Relaxed surfaces of Ba4SiN4 (P-43n)

Miller indices refer to the conventional cell with roughly a = 11.4 Å. A slab's termination, or an adsorbate's site, needn't be the most stable one. Unless it was free, the lattice is the bulk crystal's, which may come from another functional.

A (111) slab (64 Ba, 64 N and 16 Si atoms), relaxed in r2SCAN+rVV10 with the first 53 atoms held:
144
Lattice="15.7236 0 0 7.8618 13.617 0 0 0 28.4322" pbc="T T F"
Si 0 0 11.919
N 5.905 1.253 12.11
N 11.686 4.487 12.11
N 5.994 7.877 12.11
N 1.468 0.847 12.518
N 14.256 0.847 12.518
N 7.862 11.922 12.518
N 16.291 4.744 12.876
N 17.591 7.345 12.863
N 13.289 8.327 12.863
N 11.686 10.754 12.876
N 16.291 11.562 12.863
N 19.194 11.736 12.876
N 9.819 0.598 13.036
N 3.47 4.815 13.036
N 10.296 8.205 13.036
N 7.862 4.539 13.331
Si 17.689 5.674 13.524
Si 11.793 9.078 13.524
Si 17.689 12.482 13.524
Ba 14.022 3.387 13.726
Ba 21.503 10.45 13.726
Ba 11.646 13.398 13.726
Ba 5.375 3.103 14.113
Ba 10.349 3.103 14.113
Ba 7.862 7.411 14.113
Ba 7.382 0.447 14.319
Ba 11.646 6.169 14.319
Ba 4.558 7.001 14.319
Ba 12.42 0.058 14.509
Ba 1.702 2.832 14.509
Ba 9.464 10.727 14.509
Ba 15.244 6.951 14.75
Ba 17.806 9.726 14.75
Ba 14.122 10.557 14.75
Ba 0 0 14.965
Si 7.862 4.539 15.128
N 17.681 5.792 15.319
N 11.899 9.026 15.319
N 17.591 12.416 15.319
N 7.862 2.844 15.728
N 6.394 5.386 15.728
N 9.33 5.386 15.728
N 4.037 1.676 16.086
N 15.156 2.484 16.072
N 12.254 2.658 16.086
N 7.295 9.283 16.086
N 21.718 11.884 16.072
N 10.296 12.866 16.072
N 13.766 5.137 16.246
N 20.115 9.354 16.246
N 13.289 12.744 16.246
N 15.724 9.078 16.54
Ba 13.468 5.779 8.054
Ba 19.709 8.774 8.054
Ba 13.994 12.681 8.054
Ba 9.861 1.536 8.246
Ba 4.262 4.309 8.246
Ba 9.463 7.771 8.246
Ba 2.187 1.033 8.405
Ba 13.736 1.377 8.405
Ba 7.663 11.207 8.405
Ba 7.862 4.539 8.671
Si 15.724 9.078 9.207
N 11.734 0.227 9.256
N 2.192 3.341 9.256
N 9.66 10.048 9.256
N 14.957 7.576 9.484
N 17.407 9.165 9.484
N 14.806 10.493 9.484
N 4.516 0.373 9.647
N 13.143 3.725 9.647
N 5.926 9.519 9.647
N 7.435 0.483 9.672
N 5.941 3.042 9.734
N 10.119 3.625 9.734
N 11.588 6.198 9.672
N 4.562 6.937 9.672
N 7.525 6.951 9.734
N 0 0 10.06
Si 5.922 1.334 10.221
Si 11.607 4.462 10.221
Si 6.056 7.821 10.221
Ba 17.593 6.201 10.325
Ba 12.297 8.897 10.325
Ba 17.28 12.136 10.325
Ba 15.698 2.956 10.814
Ba 21.038 12.117 10.814
Ba 10.435 12.161 10.814
Ba 11.882 1.607 11.432
Ba 3.312 2.524 11.432
Ba 8.391 9.487 11.432
Ba 13.928 6.1 11.513
Ba 19.201 9.012 11.513
Ba 14.042 12.122 11.513
Ba 8.379 2.369 11.599
Ba 5.724 5.176 11.599
Ba 9.482 6.072 11.599
Ba 15.724 9.078 12.086
Si 13.783 3.385 16.686
Si 21.624 10.244 16.686
Si 11.764 13.605 16.686
Ba 9.814 1.342 16.817
Ba 4.117 4.447 16.817
Ba 9.654 7.828 16.817
Ba 13.226 7.544 17.291
Ba 18.3 7.682 17.291
Ba 15.644 12.008 17.291
Ba 7.862 4.539 17.939
Ba 15.998 5.083 17.922
Ba 12.127 10.837 17.922
Ba 19.046 11.313 17.922
Ba 13.444 0.628 18.121
Ba 1.684 1.66 18.121
Ba 8.457 11.329 18.121
Si 15.724 9.078 18.408
Ba 5.736 1.403 18.547
N 13.981 3.282 18.472
Ba 11.641 4.266 18.547
Ba 6.208 7.948 18.547
N 21.615 10.467 18.472
N 11.575 13.485 18.472
N 18.824 5.957 19.135
N 15.328 7.471 19.052
N 11.47 7.954 19.135
N 17.313 9.539 19.052
N 14.529 10.224 19.052
N 16.876 13.324 19.135
N 10.646 2.06 19.197
N 4.323 3.367 19.197
N 8.616 8.19 19.197
N 0 0 19.723
Si 10.445 0.469 19.69
Si 3.045 4.337 19.69
Si 10.095 8.811 19.69
N 17.234 3.753 20.091
N 10.357 10.433 20.091
N 19.58 13.048 20.091
Ba 15.072 2.521 20.674
Ba 17.28 7.25 20.655
Ba 13.362 8.644 20.655
Ba 16.529 11.34 20.655
Ba 21.728 11.792 20.674
Ba 10.371 12.921 20.674

A (110) slab (64 Ba, 64 N and 16 Si atoms), relaxed in r2SCAN+rVV10 with the first 62 atoms held:
144
Lattice="11.1182 0 0 0 15.7236 0 0 0 31.5236" pbc="T T F"
Ba 3.808 9.564 12.311
Ba 9.367 14.022 12.311
N 1.133 1.957 12.398
N 6.692 5.905 12.398
N 4.521 0 13.299
N 10.08 7.862 13.299
Ba 0.864 11.646 13.433
Ba 6.423 11.94 13.433
Ba 7.31 8.342 13.533
Ba 1.751 15.244 13.533
N 10.135 3.47 13.698
N 4.576 4.392 13.698
N 9.985 0.567 13.788
Si 0 1.965 13.796
Si 5.559 5.896 13.796
N 4.426 7.295 13.788
Ba 7.102 3.304 13.913
Ba 1.543 4.558 13.913
Ba 7.318 0 14.318
Ba 1.758 7.862 14.318
N 9.333 11.686 14.266
N 3.774 11.899 14.266
Ba 4.016 2.082 15.135
Ba 9.576 5.78 15.135
N 0.983 1.867 15.301
N 6.542 5.994 15.301
Ba 10.254 9.464 15.615
Ba 4.695 14.122 15.615
N 1.785 10.296 15.656
N 7.344 13.289 15.656
Si 2.78 11.793 15.762
Si 8.339 11.793 15.762
Ba 4.695 9.464 15.909
N 7.344 10.296 15.868
N 1.785 13.289 15.868
Ba 10.254 14.122 15.909
N 6.542 1.867 16.223
N 0.983 5.994 16.223
Ba 9.576 2.082 16.389
Ba 4.016 5.78 16.389
Ba 1.758 0 17.206
Ba 7.318 7.862 17.206
N 3.774 11.686 17.258
N 9.333 11.899 17.258
Ba 1.543 3.304 17.611
Ba 7.102 4.558 17.611
N 4.426 0.567 17.735
Si 5.559 1.965 17.727
Si 0 5.896 17.727
N 9.985 7.295 17.735
N 4.576 3.47 17.825
N 10.135 4.392 17.825
Ba 1.751 8.342 17.991
Ba 7.31 15.244 17.991
Ba 6.423 11.646 18.091
Ba 0.864 11.94 18.091
N 10.08 0 18.225
N 4.521 7.862 18.225
N 6.692 1.957 19.126
N 1.133 5.905 19.126
Ba 9.367 9.564 19.213
Ba 3.808 14.022 19.213
Ba 3.656 4.399 7.616
Ba 10.074 6.277 7.835
N 6.241 3.296 8.035
Si 7.659 4.167 7.991
Ba 9.316 10.53 8.042
N 1.278 5.66 8.103
Ba 3.88 13.66 8.275
N 1.529 13.6 8.945
Ba 6.592 0.917 8.995
N 7.12 10.289 8.991
Ba 1.774 7.806 9.17
N 8.692 4.367 9.328
Ba 1.475 0.367 9.725
Ba 6.92 7.687 9.652
Ba 7.178 12.994 9.738
Ba 1.783 11.074 9.752
N 10.141 12.148 9.796
N 4.571 8.825 9.86
N 4.684 11.759 9.876
N 3.516 4.118 10.023
Si 5.618 10.277 9.979
Si 0.064 13.555 9.981
N 10.283 15.087 10.047
Ba 0.913 4.275 10.227
N 10.156 7.883 10.258
N 4.675 15.439 10.273
Ba 6.134 3.932 10.721
Ba 9.456 1.603 11.251
Ba 3.787 6.352 11.362
Ba 9.25 10.254 11.491
N 6.437 10.019 11.576
N 0.947 13.503 11.56
N 6.601 1.419 11.699
Ba 9.249 5.568 11.707
Ba 3.713 13.319 11.735
Ba 3.615 2.248 11.769
N 1.075 6.45 11.8
Si 0.049 7.911 11.8
N 1.082 9.344 11.801
Si 5.633 15.638 11.817
N 6.671 14.237 12.005
N 1.112 14.237 19.519
N 6.634 6.45 19.723
Si 5.608 7.911 19.724
N 6.641 9.344 19.723
Si 0.074 15.638 19.706
N 1.041 1.419 19.825
Ba 9.174 2.248 19.754
Ba 3.69 5.568 19.816
Ba 9.272 13.319 19.788
N 0.878 10.019 19.947
Ba 3.691 10.254 20.032
N 6.506 13.503 19.963
Ba 9.346 6.352 20.162
Ba 3.897 1.603 20.272
Ba 0.575 3.932 20.802
Ba 6.472 4.275 21.296
N 4.597 7.883 21.265
N 10.234 15.439 21.251
N 9.075 4.118 21.5
Si 0.059 10.277 21.545
Si 5.624 13.555 21.542
N 4.724 15.087 21.476
N 10.243 11.759 21.648
N 10.13 8.825 21.663
N 4.582 12.148 21.728
Ba 7.034 0.367 21.799
Ba 7.342 11.074 21.771
Ba 1.618 12.994 21.786
Ba 1.36 7.687 21.871
N 3.133 4.367 22.196
Ba 7.333 7.806 22.353
Ba 1.033 0.917 22.529
N 1.561 10.289 22.532
N 7.088 13.6 22.579
Ba 9.44 13.66 23.248
N 6.837 5.66 23.421
N 0.682 3.296 23.488
Si 2.1 4.167 23.533
Ba 3.757 10.53 23.482
Ba 4.515 6.277 23.689
Ba 9.215 4.399 23.908

A (100) slab (32 Ba, 32 N and 8 Si atoms), relaxed in r2SCAN+rVV10 with the first 26 atoms held:
72
Lattice="11.1182 0 0 0 11.1182 0 0 0 26.9182" pbc="T T F"
Ba 1.758 1.758 11.443
Ba 4.695 4.016 11.436
Ba 6.423 7.102 11.436
Ba 9.36 9.36 11.443
N 4.426 0.983 11.47
N 6.692 10.135 11.47
Si 5.559 0 12.465
Ba 9.576 0.864 13.493
N 6.542 1.133 13.459
Ba 7.318 3.801 13.486
Ba 3.801 7.318 13.486
N 4.576 9.985 13.459
Ba 1.543 10.254 13.493
Ba 1.751 4.695 13.701
Ba 9.367 6.423 13.701
N 0.983 1.785 14.111
N 10.135 9.333 14.111
N 4.521 4.521 14.206
N 6.597 6.597 14.206
N 9.985 3.774 14.261
N 1.133 7.344 14.261
Ba 4.016 1.751 14.38
Ba 7.102 9.367 14.38
Si 0 2.78 15.244
Si 5.559 5.559 15.244
Si 0 8.339 15.244
Ba 1.394 9.22 7.536
Ba 6.726 3.847 7.677
Ba 4.796 6.748 7.944
Ba 9.668 1.615 7.974
Ba 0.962 4.397 7.959
Ba 9.567 7.277 8.044
N 6.895 1.315 8.336
Ba 3.978 1.698 8.643
N 1.87 6.658 8.633
N 3.873 4.484 8.704
N 7.232 6.381 8.709
N 10.308 9.794 8.746
Ba 7.18 10.029 8.746
N 1.627 0.396 8.8
N 9.227 4.235 8.759
Si 2.838 5.579 9.738
Si 0.251 10.877 9.744
Si 8.271 5.389 9.784
N 10.325 1.041 10.449
Ba 3.615 9.71 10.524
N 1.738 4.503 10.628
N 9.359 6.543 10.629
Ba 7.49 1.739 10.754
N 3.839 6.601 10.757
N 7.322 4.491 10.935
N 1.002 9.943 11.015
Ba 0.785 7.285 11.093
Ba 10.348 3.821 11.228
Ba 3.385 9.079 16.12
N 10.167 1.616 16.218
Ba 7.334 1.82 16.171
N 1.107 3.771 16.215
N 4.411 6.539 16.224
N 10.135 7.214 16.198
N 6.54 4.477 16.264
N 0.873 9.481 16.266
Ba 9.215 4.854 16.793
Ba 1.474 6.267 16.904
N 6.943 10.379 16.895
N 4.676 1.16 16.958
Ba 1.48 0.919 17.075
Ba 9.621 10.17 17.137
Ba 4.202 3.822 17.238
Si 5.405 10.835 17.506
Ba 6.234 7.715 17.758
N 4.576 9.582 18.235
